Relaxed crystal structures

Nb3Mo3SnSi (R3), relaxed in r2SCAN+rVV10:
{"group": "R3", "cell": {"a": 7.181, "c": 8.809}, "sites": [["Nb", "9b", 0.0045, 0.7513, 0], ["Mo", "9b", 0.0855, 0.4158, 0.163], ["Sn", "3a", 0, 0, 0.7469], ["Si", "3a", 0, 0, 0.2483]]}

NbSi2 (P6222), relaxed in r2SCAN+rVV10:
{"group": "P6_222", "cell": {"a": 4.787, "c": 6.573}, "sites": [["Nb", "3d", 0.5, 0, 0.5], ["Si", "6j", 0.1585, 0.317, 0.5]]}

NbSi2 (I4/mmm), relaxed in r2SCAN+rVV10:
{"group": "I4/mmm", "cell": {"a": 3.266, "c": 8.203}, "sites": [["Nb", "2a", 0, 0, 0], ["Si", "4e", 0, 0, 0.3312]]}

NbSi2 (Fddd), relaxed in r2SCAN+rVV10:
{"group": "Fddd", "origin": 1, "cell": {"a": 8.471, "b": 4.787, "c": 8.635}, "sites": [["Nb", "8a", 0, 0, 0], ["Si", "16e", 0.3481, 0, 0]]}

NbSi2 (Fddd), relaxed in PBEsol:
{"group": "Fddd", "origin": 1, "cell": {"a": 8.385, "b": 4.775, "c": 8.648}, "sites": [["Nb", "8a", 0, 0, 0], ["Si", "16e", 0.3456, 0, 0]]}

Mo2Si3 (I4/mmm), relaxed in r2SCAN+rVV10:
{"group": "I4/mmm", "cell": {"a": 3.146, "c": 13.677}, "sites": [["Mo", "4e", 0, 0, 0.3944], ["Si", "2a", 0, 0, 0], ["Si", "4e", 0, 0, 0.2005]]}

Mo3Si4 (I4/mmm), relaxed in r2SCAN+rVV10:
{"group": "I4/mmm", "cell": {"a": 3.142, "c": 19.306}, "sites": [["Mo", "2a", 0, 0, 0], ["Mo", "4e", 0, 0, 0.1488], ["Si", "4e", 0, 0, 0.4261], ["Si", "4e", 0, 0, 0.2849]]}

Mo3Si4 (I4/mmm), relaxed in PBEsol:
{"group": "I4/mmm", "cell": {"a": 3.17, "c": 18.895}, "sites": [["Mo", "2a", 0, 0, 0], ["Mo", "4e", 0, 0, 0.294], ["Si", "4e", 0, 0, 0.431], ["Si", "4e", 0, 0, 0.1414]]}

NbMoSi4 (P4/mmm), relaxed in r2SCAN+rVV10:
{"group": "P4/mmm", "cell": {"a": 3.225, "c": 8.019}, "sites": [["Nb", "1a", 0, 0, 0], ["Mo", "1d", 0.5, 0.5, 0.5], ["Si", "2h", 0.5, 0.5, 0.172], ["Si", "2g", 0, 0, 0.3379]]}

NbMo2Si6 (Fmmm), relaxed in r2SCAN+rVV10:
{"group": "Fmmm", "cell": {"a": 4.558, "b": 13.659, "c": 7.927}, "sites": [["Nb", "4a", 0, 0, 0], ["Mo", "8h", 0, 0.3322, 0], ["Si", "8i", 0, 0, 0.334], ["Si", "16m", 0, 0.3322, 0.3342]]}

NbSi (Cmcm), relaxed in PBEsol:
{"group": "Cmcm", "cell": {"a": 3.484, "b": 9.382, "c": 3.703}, "sites": [["Nb", "4c", 0, 0.1422, 0.25], ["Si", "4c", 0, 0.4198, 0.25]]}

NbMoSi4 (F222), relaxed in PBEsol:
{"group": "F222", "cell": {"a": 8.276, "b": 4.668, "c": 8.614}, "sites": [["Nb", "4a", 0, 0, 0], ["Mo", "4c", 0.25, 0.25, 0.25], ["Si", "8e", 0.3422, 0, 0], ["Si", "8j", 0.5929, 0.25, 0.25]]}
